Relaxed structures: Immm RbO(001) on I-42d CuInSe2(110)

2 cells of RbO(001) on 1 of CuInSe2(110), with [110] along [1-11]; the film is strained by −1.2% and −2.4% in the plane and +1.6% along its normal. The learned potential PET-MAD placed the film on the substrate, for up to three pairs of terminations. DFT then relaxed up to 6 Å on each side of the interface, with the rest of the substrate held and the rest of the film rigid, and the same atoms of each slab alone.

The interface (11 Cu, 11 In, 24 O, 24 Rb and 22 Se atoms), relaxed in r2SCAN+rVV10:
92
Lattice="7.1032 0 0 -2.3901 6.689 0 0 0 57.6" pbc="T T F"
Se 2.552 0.927 7.051
Se 4.715 4.078 7.218
Cu 2.667 3.074 7.939
In -1.908 6.515 7.923
Cu 3.309 0.126 9.16
Se 1.193 4.343 9.263
In 5.916 3.265 9.365
Se 5.732 0.689 9.495
Se 2.285 0.762 11.264
In 2.359 3.377 11.387
Cu 4.705 6.684 11.371
Se 4.801 4.273 11.522
Se 5.988 0.937 13.312
In 3.552 0 13.435
Cu -1.195 3.345 13.435
Se 1.099 4.08 13.559
Se 4.65 4.08 15.358
In 0 0 15.481
Cu 2.357 3.345 15.481
Se 2.436 0.937 15.605
Se 1.241 4.282 17.403
Cu 3.552 0 17.527
In -1.195 3.345 17.527
Se 5.845 0.735 17.65
Se 2.294 0.735 19.449
Cu 0 0 19.573
In 2.357 3.345 19.573
Se 4.793 4.282 19.696
Se 5.988 0.937 21.495
In 3.552 0 21.618
Cu -1.195 3.345 21.618
Se 1.099 4.08 21.742
Se 4.645 4.063 23.529
In 4.69 6.665 23.65
Se 2.396 0.965 23.789
Cu 2.33 3.4 23.766
Se 1.177 4.536 25.598
In -1.128 3.408 25.701
Se 5.816 0.773 25.815
Cu 3.325 0.265 25.962
In 2.847 2.802 26.629
Cu -1.979 6.415 27.108
Se 4.739 4.212 27.868
Se 2.236 0.754 28.099
Rb 5.549 0.971 29.636
Rb 0.842 4.288 29.629
O 0.272 2.186 31.379
O -0.909 3.025 31.401
O 2.64 5.519 31.366
O 1.453 6.348 31.402
Rb 2.055 0.915 32.932
Rb 4.412 4.263 32.944
Rb 5.62 0.917 33.08
Rb 0.874 4.262 33.086
O 3.846 2.154 34.804
O 2.632 3.009 34.809
O -0.901 5.502 34.805
O -2.115 6.357 34.809
Rb 2.062 0.91 36.525
Rb 4.419 4.254 36.525
Rb 5.613 0.91 36.601
Rb 0.867 4.254 36.601
O 0.292 2.137 38.348
O -0.914 3.034 38.345
O 2.648 5.482 38.348
O 1.442 6.378 38.345
Rb 5.614 0.91 40.092
Rb 0.867 4.254 40.092
Rb 2.062 0.91 40.168
Rb 4.418 4.254 40.168
O 3.843 2.137 41.915
O 2.637 3.034 41.912
O -0.903 5.482 41.915
O -2.109 6.378 41.912
Rb 2.062 0.91 43.659
Rb 5.613 0.91 43.735
Rb 0.867 4.254 43.735
Rb 4.419 4.254 43.659
O 0.302 2.151 45.463
O -0.927 3.016 45.459
O 2.659 5.495 45.463
O 1.43 6.361 45.459
Rb 2.061 0.904 47.206
Rb 4.417 4.248 47.206
Rb 5.614 0.907 47.268
Rb 0.867 4.252 47.268
O 2.619 3.013 48.948
O -2.127 6.358 48.948
O 3.856 2.144 48.952
O -0.891 5.489 48.952
Rb 2.056 0.91 50.531
Rb 4.412 4.254 50.531

The strained slab of Immm RbO(001) alone (24 O and 24 Rb atoms), relaxed in r2SCAN+rVV10:
48
Lattice="7.1032 0 0 -2.3901 6.689 0 0 0 34.56" pbc="T T F"
Rb 5.637 0.872 6.902
Rb 0.839 4.254 6.902
O 0.301 2.137 8.449
O -0.934 2.993 8.447
O 2.65 5.472 8.449
O 1.43 6.347 8.447
Rb 2.061 0.899 10.124
Rb 4.415 4.24 10.124
Rb 5.607 0.894 10.229
Rb 0.861 4.238 10.229
O -2.119 6.347 11.948
O 3.849 2.141 11.952
O 2.627 3.002 11.95
O -0.897 5.486 11.95
Rb 2.06 0.9 13.681
Rb 4.417 4.245 13.681
Rb 5.612 0.9 13.758
Rb 0.865 4.245 13.758
O 0.29 2.128 15.504
O -0.916 3.024 15.501
O 2.647 5.472 15.504
O 1.44 6.369 15.501
Rb 5.612 0.9 17.248
Rb 0.865 4.245 17.248
Rb 2.06 0.9 17.324
Rb 4.417 4.245 17.324
O 3.842 2.128 19.071
O 2.635 3.024 19.068
O -0.905 5.472 19.071
O -2.111 6.369 19.068
Rb 2.06 0.9 20.815
Rb 4.417 4.245 20.815
Rb 5.612 0.9 20.891
Rb 0.865 4.245 20.891
O 0.3 2.142 22.619
O -0.929 3.007 22.615
O 2.657 5.486 22.619
O 1.428 6.351 22.615
Rb 2.059 0.895 24.362
Rb 5.612 0.898 24.424
Rb 0.865 4.243 24.424
Rb 4.415 4.239 24.362
O 3.854 2.135 26.108
O 2.618 3.004 26.104
O -0.893 5.479 26.108
O -2.129 6.348 26.104
Rb 2.054 0.9 27.687
Rb 4.411 4.245 27.687
